Relaxed structures: P-3m1 Co2AlSi2(01-11) on P4mm BaTiO3(100)

3 cells of Co2AlSi2(01-11) on 4 of BaTiO3(100), with [1-101] along [010]; the film is strained by −0.1% and −2.9% in the plane and +1.0% along its normal. The learned potential PET-MAD placed the film on the substrate, for up to three pairs of terminations. DFT then relaxed up to 6 Å on each side of the interface, with the rest of the substrate held and the rest of the film rigid, and the same atoms of each slab alone.

The interface (15 Al, 20 Ba, 30 Co, 60 O, 30 Si and 20 Ti atoms), relaxed in r2SCAN+rVV10:
175
Lattice="7.9523 0 0 0 8.0758 0 0 0 46.08" pbc="T T F"
O 1.981 1.968 7.015
O 5.957 1.968 7.015
O 1.981 6.006 7.015
O 5.957 6.006 7.015
Ba 0.01 0.02 7.061
Ba 3.986 0.02 7.061
Ba 0.01 4.058 7.061
Ba 3.986 4.058 7.061
O 3.968 1.98 8.926
O 7.944 1.98 8.926
Ti 2.004 2.074 8.908
Ti 5.98 2.074 8.908
O 1.986 3.969 8.918
O 5.962 3.969 8.918
O 3.968 6.018 8.926
O 7.944 6.018 8.926
Ti 2.004 6.112 8.908
Ti 5.98 6.112 8.908
O 1.986 8.007 8.918
O 5.962 8.007 8.918
Ba 0.004 0.014 10.966
Ba 3.98 0.014 10.966
O 1.986 1.972 10.956
O 5.962 1.972 10.956
Ba 0.004 4.052 10.966
Ba 3.98 4.052 10.966
O 1.986 6.01 10.956
O 5.962 6.01 10.956
O 0 1.974 12.926
O 3.976 1.974 12.926
Ti 1.988 2.087 12.926
Ti 5.964 2.087 12.926
O 1.988 3.953 12.926
O 5.964 3.953 12.926
O 0 6.012 12.926
O 3.976 6.012 12.926
Ti 1.988 6.125 12.926
Ti 5.964 6.125 12.926
O 1.988 7.991 12.926
O 5.964 7.991 12.926
Ba 0 0.013 14.914
Ba 3.976 0.013 14.914
O 1.988 1.974 14.914
O 5.964 1.974 14.914
Ba 0 4.051 14.914
Ba 3.976 4.051 14.914
O 1.988 6.012 14.914
O 5.964 6.012 14.914
O 0 1.974 16.902
O 3.976 1.974 16.902
Ti 1.988 2.087 16.902
Ti 5.964 2.087 16.902
O 1.988 3.953 16.902
O 5.964 3.953 16.902
O 0 6.012 16.902
O 3.976 6.012 16.902
Ti 1.988 6.125 16.902
Ti 5.964 6.125 16.902
O 1.988 7.991 16.902
O 5.964 7.991 16.902
Ba 0 0.013 18.89
Ba 3.976 0.013 18.89
O 1.988 1.974 18.89
O 5.964 1.974 18.89
Ba 0 4.051 18.89
Ba 3.976 4.051 18.89
O 1.988 6.012 18.89
O 5.964 6.012 18.89
Ti 1.98 2.053 20.823
Ti 2.004 6.136 20.841
Ti 5.985 6.113 20.832
O 0.008 1.951 20.906
O 3.972 1.958 20.902
Ti 5.957 2.051 20.899
O 1.982 3.93 20.927
O 5.961 3.951 20.876
O 3.958 6.009 20.907
O 7.921 6.017 20.867
O 1.988 8.003 20.857
O 5.95 7.99 20.907
Ba 4.046 4.005 22.819
Ba 7.895 4.026 22.816
O 1.889 6.118 22.826
Ba 4.007 0.003 22.918
O 1.985 1.86 22.919
O 5.96 1.983 22.917
O 5.971 6.006 22.914
Ba 7.927 8.066 22.916
O 2.037 3.997 24.542
Ti 1.955 2.219 24.729
Ti 2.051 5.941 24.684
O 3.888 6.015 24.705
Ti 5.971 5.999 24.821
O 7.898 5.795 24.907
O 6.069 7.98 24.987
O 3.879 1.916 25.059
Ti 6.044 1.989 25.093
O 0.07 2.173 25.067
O 5.894 4.01 25.072
O 1.72 7.942 25.119
Si 3.778 1.904 26.826
Si 6.328 4.211 26.815
Co 0.502 5.283 26.775
Si 1.435 7.56 26.775
Al 6.038 7.864 26.848
Al 0.269 2.6 27.023
Co 5.889 2.033 27.425
Al 2.941 5.517 27.427
Co 3.676 7.818 27.477
Co 2.371 3.26 27.949
Co 5.267 5.862 27.902
Co 7.896 0.519 28.091
Si 2.156 0.981 28.539
Si 4.671 3.627 28.465
Si 7.494 6.356 28.484
Si 1.119 4.595 29.321
Si 6.543 1.896 29.58
Si 3.827 7.22 29.558
Co 6.036 7.722 29.685
Co 0.775 2.324 29.809
Co 3.403 4.988 29.775
Al 5.663 5.43 30.228
Al 0.345 0.052 30.313
Al 2.957 2.779 30.305
Co 2.573 0.517 30.811
Co 5.185 3.203 30.789
Co 7.868 5.882 30.764
Si 4.845 0.886 31.194
Si 7.498 3.595 31.19
Si 2.176 6.257 31.19
Si 1.214 1.847 32.149
Si 3.865 4.539 32.149
Si 6.515 7.231 32.149
Co 3.486 2.243 32.558
Co 6.137 4.935 32.558
Co 0.835 7.627 32.558
Al 3.056 -0.001 33.033
Al 5.707 2.691 33.033
Al 0.405 5.383 33.033
Co 5.279 0.447 33.507
Co 7.93 3.139 33.507
Co 2.628 5.831 33.507
Si 7.552 0.841 33.916
Si 2.25 3.533 33.916
Si 4.901 6.224 33.916
Si 3.938 1.785 34.892
Si 6.589 4.477 34.892
Si 1.287 7.169 34.892
Co 6.211 2.177 35.271
Co 0.909 4.869 35.271
Co 3.56 7.561 35.271
Al 0.494 2.612 35.751
Al 3.144 5.304 35.751
Al 5.795 7.996 35.751
Co 0.057 0.378 36.234
Co 2.708 3.07 36.234
Co 5.359 5.762 36.234
Si 2.323 0.777 36.657
Si 4.974 3.469 36.657
Si 7.625 6.161 36.657
Si 6.67 1.718 37.573
Si 1.369 4.41 37.573
Si 4.019 7.102 37.573
Co 0.977 2.118 38.003
Co 3.628 4.81 38.003
Co 6.279 7.502 38.003
Al 3.094 2.662 38.772
Al 5.745 5.354 38.772
Al 0.444 8.046 38.772
Co 2.763 0.317 38.858
Co 5.413 3.009 38.858
Co 0.112 5.701 38.858
Si 4.945 0.807 39.14
Si 7.595 3.499 39.14
Si 2.294 6.191 39.14

The strained slab of P-3m1 Co2AlSi2(01-11) alone (15 Al, 30 Co and 30 Si atoms), relaxed in r2SCAN+rVV10:
75
Lattice="7.9523 0 0 0 8.0758 0 0 0 25.6" pbc="T T F"
Si 3.775 1.805 6.742
Si 6.426 4.497 6.742
Si 1.124 7.189 6.742
Co 5.96 2.286 6.988
Al 0.345 2.611 6.979
Co 0.659 4.978 6.988
Al 2.996 5.303 6.979
Co 3.309 7.67 6.988
Al 5.646 7.995 6.979
Co 7.716 0.511 7.816
Co 2.415 3.203 7.816
Co 5.066 5.895 7.816
Si 2.031 0.903 8.258
Si 4.682 3.595 8.258
Si 7.333 6.287 8.258
Si 6.375 1.848 9.194
Si 1.074 4.54 9.194
Si 3.725 7.232 9.194
Co 0.681 2.254 9.571
Co 3.332 4.946 9.571
Co 5.983 7.638 9.571
Al 0.247 0.015 10.071
Al 2.897 2.707 10.071
Al 5.548 5.399 10.071
Co 2.478 0.453 10.556
Co 5.129 3.145 10.556
Co 7.78 5.837 10.556
Si 4.755 0.84 10.942
Si 7.406 3.532 10.942
Si 2.104 6.224 10.942
Si 1.131 1.795 11.918
Si 3.781 4.487 11.918
Si 6.432 7.179 11.918
Co 3.402 2.191 12.328
Co 6.053 4.883 12.328
Co 0.752 7.575 12.328
Al 5.624 2.639 12.802
Al 0.322 5.331 12.802
Al 2.973 8.023 12.802
Co 5.196 0.395 13.276
Co 7.847 3.087 13.276
Co 2.545 5.779 13.276
Si 7.468 0.788 13.685
Si 2.167 3.48 13.685
Si 4.818 6.172 13.685
Si 3.855 1.733 14.661
Si 6.506 4.425 14.661
Si 1.204 7.117 14.661
Co 6.127 2.124 15.04
Co 0.826 4.816 15.04
Co 3.477 7.508 15.04
Al 0.41 2.56 15.52
Al 3.061 5.252 15.52
Al 5.712 7.944 15.52
Co 7.926 0.326 16.003
Co 2.625 3.018 16.003
Co 5.276 5.71 16.003
Si 2.24 0.725 16.426
Si 4.891 3.417 16.426
Si 7.541 6.109 16.426
Si 6.587 1.666 17.342
Si 1.285 4.357 17.342
Si 3.936 7.05 17.342
Co 0.894 2.066 17.772
Co 3.545 4.758 17.772
Co 6.196 7.45 17.772
Al 3.011 2.61 18.541
Al 5.662 5.302 18.541
Al 0.36 7.994 18.541
Co 2.679 0.265 18.627
Co 5.33 2.957 18.627
Co 0.028 5.649 18.627
Si 4.861 0.754 18.909
Si 7.512 3.446 18.909
Si 2.211 6.138 18.909

The interface (15 Al, 20 Ba, 30 Co, 60 O, 30 Si and 20 Ti atoms), relaxed in r2SCAN+rVV10:
175
Lattice="7.9523 0 0 0 8.0758 0 0 0 48" pbc="T T F"
O 0.096 1.929 7.386
O 4.073 1.929 7.386
O 2.035 3.887 7.408
O 6.011 3.887 7.408
O 0.096 5.967 7.386
O 4.073 5.967 7.386
O 2.035 7.925 7.408
O 6.011 7.925 7.408
Ti 1.912 2.096 7.518
Ti 5.888 2.096 7.518
Ti 1.912 6.134 7.518
Ti 5.888 6.134 7.518
Ba 3.957 0.009 9.319
Ba 7.934 0.009 9.319
Ba 3.957 4.047 9.319
Ba 7.934 4.047 9.319
O 2.011 1.966 9.398
O 5.987 1.966 9.398
O 2.011 6.004 9.398
O 5.987 6.004 9.398
O 0.048 1.962 11.386
O 4.024 1.962 11.386
Ti 1.919 2.101 11.403
Ti 5.895 2.101 11.403
O 2.007 3.935 11.388
O 5.984 3.935 11.388
O 0.048 6 11.386
O 4.024 6 11.386
Ti 1.919 6.139 11.403
Ti 5.895 6.139 11.403
O 2.007 7.973 11.388
O 5.984 7.973 11.388
Ba 0 0.013 13.371
Ba 3.976 0.013 13.371
O 1.988 1.974 13.371
O 5.964 1.974 13.371
Ba 0 4.051 13.371
Ba 3.976 4.051 13.371
O 1.988 6.012 13.371
O 5.964 6.012 13.371
O 0 1.974 15.36
O 3.976 1.974 15.36
Ti 1.988 2.087 15.36
Ti 5.964 2.087 15.36
O 1.988 3.953 15.36
O 5.964 3.953 15.36
O 0 6.012 15.36
O 3.976 6.012 15.36
Ti 1.988 6.125 15.36
Ti 5.964 6.125 15.36
O 1.988 7.991 15.36
O 5.964 7.991 15.36
Ba 0 0.013 17.348
Ba 3.976 0.013 17.348
O 1.988 1.974 17.348
O 5.964 1.974 17.348
Ba 0 4.051 17.348
Ba 3.976 4.051 17.348
O 1.988 6.012 17.348
O 5.964 6.012 17.348
O 0 1.974 19.336
O 3.976 1.974 19.336
Ti 1.988 2.087 19.336
Ti 5.964 2.087 19.336
O 1.988 3.953 19.336
O 5.964 3.953 19.336
O 0 6.012 19.336
O 3.976 6.012 19.336
Ti 1.988 6.125 19.336
Ti 5.964 6.125 19.336
O 1.988 7.991 19.336
O 5.964 7.991 19.336
Ba 3.976 0.008 21.305
Ba 7.95 0.009 21.308
O 1.993 1.974 21.307
O 5.971 1.975 21.301
Ba 3.976 4.048 21.308
Ba 7.95 4.047 21.308
O 1.989 6.008 21.302
O 5.968 6.008 21.294
O 0.018 1.983 23.335
O 3.993 1.984 23.331
O 1.992 3.967 23.346
O 5.97 3.97 23.338
O 0.01 6.019 23.331
O 3.982 6.018 23.323
O 1.99 8.006 23.336
O 5.974 8.01 23.327
Ti 1.968 2.069 23.362
Ti 5.948 2.07 23.361
Ti 1.975 6.106 23.36
Ti 5.958 6.105 23.362
Ba 3.982 0.005 25.194
Ba 7.95 0.015 25.237
O 5.987 1.966 25.248
Ba 3.962 4.053 25.233
Ba 7.934 4.055 25.244
O 5.965 6.014 25.234
O 2.006 1.96 25.26
O 1.998 6.004 25.251
Si 2.675 1.154 28.361
Si 5.39 3.8 28.482
Si 0.052 6.469 28.464
Co 4.88 1.588 28.642
Co 2.241 6.996 28.615
Al 7.214 1.929 28.714
Co 7.562 4.271 28.734
Al 1.921 4.63 28.731
Al 4.576 7.302 28.771
Co 1.353 2.504 29.524
Co 4.003 5.184 29.524
Co 6.669 7.895 29.521
Si 0.988 0.209 29.946
Si 3.616 2.88 29.952
Si 6.276 5.588 29.981
Si 5.315 1.141 30.876
Si 0.028 3.83 30.93
Si 2.672 6.537 30.863
Co 7.583 1.546 31.28
Co 2.283 4.238 31.282
Co 4.934 6.928 31.287
Al 1.848 1.998 31.776
Al 4.495 4.691 31.778
Al 7.15 7.387 31.776
Co 4.081 2.436 32.254
Co 6.727 5.133 32.269
Co 1.432 7.818 32.251
Si 3.705 0.133 32.646
Si 1.057 5.52 32.648
Si 6.353 2.822 32.65
Si 0.08 1.088 33.623
Si 2.731 3.78 33.623
Si 5.382 6.472 33.623
Co 2.352 1.484 34.032
Co 5.003 4.176 34.032
Co 7.654 6.868 34.032
Al 4.573 1.932 34.507
Al 7.224 4.624 34.507
Al 1.923 7.316 34.507
Co 6.796 2.38 34.981
Co 1.495 5.072 34.981
Co 4.146 7.764 34.981
Si 6.418 0.082 35.391
Si 1.117 2.774 35.391
Si 3.768 5.465 35.391
Si 2.805 1.026 36.366
Si 5.455 3.718 36.366
Si 0.154 6.41 36.366
Co 5.077 1.418 36.745
Co 7.728 4.11 36.745
Co 2.426 6.802 36.745
Al 7.313 1.853 37.225
Al 2.011 4.545 37.225
Al 4.662 7.237 37.225
Co 1.575 2.311 37.708
Co 4.225 5.003 37.708
Co 6.876 7.695 37.708
Si 1.19 0.018 38.131
Si 3.84 2.71 38.131
Si 6.491 5.402 38.131
Si 5.537 0.959 39.047
Si 0.235 3.651 39.047
Si 2.886 6.343 39.047
Co 7.796 1.359 39.477
Co 2.494 4.051 39.477
Co 5.145 6.743 39.477
Al 1.961 1.903 40.246
Al 4.612 4.595 40.246
Al 7.263 7.287 40.246
Co 4.28 2.25 40.332
Co 6.931 4.942 40.332
Co 1.629 7.634 40.332
Si 3.811 0.048 40.614
Si 6.462 2.74 40.614
Si 1.16 5.432 40.614
